Relaxed crystal structures

Mg2OSe (Pmmn), relaxed in r2SCAN:
{"group": "Pmmn", "origin": 2, "cell": {"a": 3.684, "b": 4.047, "c": 8.092}, "sites": [["Mg", "2a", 0.25, 0.25, 0.1697], ["Mg", "2b", 0.25, 0.75, 0.4538], ["O", "2a", 0.25, 0.25, 0.4237], ["Se", "2a", 0.25, 0.25, 0.8339]]}

LiMg2NTe (P4/mmm), relaxed in r2SCAN:
{"group": "P4/mmm", "cell": {"a": 4.254, "c": 4.395}, "sites": [["Mg", "2e", 0, 0.5, 0.5], ["Li", "1c", 0.5, 0.5, 0], ["N", "1d", 0.5, 0.5, 0.5], ["Te", "1a", 0, 0, 0]]}

Mg3PN (R-3c), relaxed in r2SCAN:
{"group": "R-3c", "cell": {"a": 5.902, "c": 14.312}, "sites": [["Mg", "18e", 0.5519, 0, 0.25], ["P", "6a", 0, 0, 0.25], ["N", "6b", 0, 0, 0]]}

Mg3Al4C4Se (R-3m), relaxed in r2SCAN:
{"group": "R-3m", "cell": {"a": 3.436, "c": 44.563}, "sites": [["Se", "3a", 0, 0, 0], ["Mg", "3b", 0, 0, 0.5], ["Mg", "6c", 0, 0, 0.371], ["C", "6c", 0, 0, 0.2605], ["C", "6c", 0, 0, 0.1316], ["Al", "6c", 0, 0, 0.0831], ["Al", "6c", 0, 0, 0.2119]]}

Mg3Al4C4S (R-3m), relaxed in r2SCAN:
{"group": "R-3m", "cell": {"a": 3.411, "c": 43.944}, "sites": [["S", "3a", 0, 0, 0], ["Mg", "3b", 0, 0, 0.5], ["Mg", "6c", 0, 0, 0.3688], ["C", "6c", 0, 0, 0.2622], ["C", "6c", 0, 0, 0.1311], ["Al", "6c", 0, 0, 0.0816], ["Al", "6c", 0, 0, 0.2127]]}

Mg3Al4C4S (P63/mmc), relaxed in r2SCAN:
{"group": "P6_3/mmc", "cell": {"a": 3.409, "c": 29.353}, "sites": [["Mg", "2a", 0, 0, 0], ["Mg", "4e", 0, 0, 0.1964], ["S", "2c", "1/3", "2/3", 0.25], ["C", "4f", "1/3", "2/3", 0.0532], ["C", "4f", "1/3", "2/3", 0.643], ["Al", "4f", "1/3", "2/3", 0.5689], ["Al", "4f", "1/3", "2/3", 0.1273]]}

Mg5Re2H12 (R-3m), relaxed in r2SCAN:
{"group": "R-3m", "cell": {"a": 4.816, "c": 27.49}, "sites": [["Mg", "3a", 0, 0, 0], ["Re", "6c", 0, 0, 0.0939], ["Mg", "6c", 0, 0, 0.2014], ["Mg", "6c", 0, 0, 0.4132], ["H", "18h", 0.1608, 0.8392, 0.1338], ["H", "18h", 0.8279, 0.1721, 0.0575]]}

Mg3Al4C4S (R-3m), relaxed in r2SCAN:
{"group": "R-3m", "cell": {"a": 3.411, "c": 87.835}, "sites": [["Mg", "3a", 0, 0, 0], ["Mg", "3b", 0, 0, 0.5], ["Mg", "6c", 0, 0, 0.3688], ["Mg", "6c", 0, 0, 0.4344], ["S", "6c", 0, 0, 0.3156], ["C", "6c", 0, 0, 0.0533], ["C", "6c", 0, 0, 0.25], ["C", "6c", 0, 0, 0.1189], ["C", "6c", 0, 0, 0.1845], ["Al", "6c", 0, 0, 0.2748], ["Al", "6c", 0, 0, 0.0781], ["Al", "6c", 0, 0, 0.2092], ["Al", "6c", 0, 0, 0.1437]]}
